Relaxed crystal structures

NiGa15AlSn7O40 (P1), relaxed in r2SCANh:
{"group": "P1", "cell": {"a": 10.26, "b": 7.35, "c": 9.883, "alpha": 90.08, "beta": 90.15, "gamma": 90.12}, "sites": [["Ni", "1a", -0.0048, -0.0001, 0.8067], ["Sn", "1a", 0.0069, 0.5017, 0.8219], ["Sn", "1a", 0.9941, 0.2488, 0.3136], ["Sn", "1a", 0.008, 0.75, 0.3183], ["Sn", "1a", 0.4967, -0.0003, 0.1774], ["Sn", "1a", 0.506, 0.501, 0.1838], ["Sn", "1a", 0.4948, 0.2486, 0.6821], ["Sn", "1a", 0.5074, 0.7499, 0.6812], ["Ga", "1a", 0.1847, 0.0046, 0.1343], ["Ga", "1a", 0.8083, -0.0019, 0.1164], ["Ga", "1a", 0.2105, 0.4975, 0.1294], ["Ga", "1a", 0.8103, 0.5067, 0.1429], ["Ga", "1a", 0.1813, 0.2408, 0.6436], ["Al", "1a", 0.2091, 0.7518, 0.6289], ["Ga", "1a", 0.7988, 0.2555, 0.6283], ["Ga", "1a", 0.8187, 0.7482, 0.6442], ["Ga", "1a", 0.2813, -0.0034, 0.8659], ["Ga", "1a", 0.6976, 0.007, 0.8536], ["Ga", "1a", 0.3098, 0.5052, 0.8563], ["Ga", "1a", 0.7094, 0.4999, 0.8734], ["Ga", "1a", 0.2923, 0.2497, 0.3723], ["Ga", "1a", 0.3104, 0.7499, 0.3585], ["Ga", "1a", 0.6884, 0.2386, 0.3576], ["Ga", "1a", 0.7096, 0.755, 0.3716], ["O", "1a", 0.0205, -0.0014, 0.237], ["O", "1a", 0.9752, 0.5014, 0.2455], ["O", "1a", 0.0279, 0.2425, 0.7619], ["O", "1a", 0.9689, 0.7597, 0.7679], ["O", "1a", 0.5316, 0.0004, 0.7537], ["O", "1a", 0.4738, 0.5006, 0.7556], ["O", "1a", 0.5233, 0.2494, 0.2527], ["O", "1a", 0.4728, 0.7505, 0.2522], ["O", "1a", 0.3496, 0.005, 0.042], ["O", "1a", 0.6386, 0.9937, 0.0366], ["O", "1a", 0.3727, 0.488, 0.038], ["O", "1a", 0.6457, 0.5162, 0.0478], ["O", "1a", 0.3504, 0.2293, 0.5497], ["O", "1a", 0.3671, 0.7638, 0.5417], ["O", "1a", 0.6318, 0.2625, 0.5404], ["O", "1a", 0.6507, 0.7363, 0.5494], ["O", "1a", 0.1188, 0.9841, 0.9466], ["O", "1a", 0.8653, 0.0198, 0.9367], ["O", "1a", 0.1501, 0.5196, 0.9532], ["O", "1a", 0.8705, 0.4859, 0.9631], ["O", "1a", 0.1277, 0.2592, 0.459], ["O", "1a", 0.147, 0.7407, 0.4574], ["O", "1a", 0.8539, 0.2345, 0.4495], ["O", "1a", 0.8732, 0.7653, 0.4604], ["O", "1a", 0.3174, 0.0146, 0.3007], ["O", "1a", 0.6596, 0.9837, 0.3119], ["O", "1a", 0.3312, 0.4837, 0.3078], ["O", "1a", 0.6827, 0.514, 0.305], ["O", "1a", 0.3161, 0.2331, 0.8021], ["O", "1a", 0.3257, 0.769, 0.7952], ["O", "1a", 0.6729, 0.2693, 0.8025], ["O", "1a", 0.6842, 0.736, 0.804], ["O", "1a", 0.1473, 0.9767, 0.6875], ["O", "1a", 0.8373, 0.0163, 0.692], ["O", "1a", 0.1768, 0.518, 0.6915], ["O", "1a", 0.8458, 0.4886, 0.6874], ["O", "1a", 0.1641, 0.2636, 0.1871], ["O", "1a", 0.1814, 0.7375, 0.1956], ["O", "1a", 0.8188, 0.2337, 0.1921], ["O", "1a", 0.8329, 0.768, 0.1913]]}
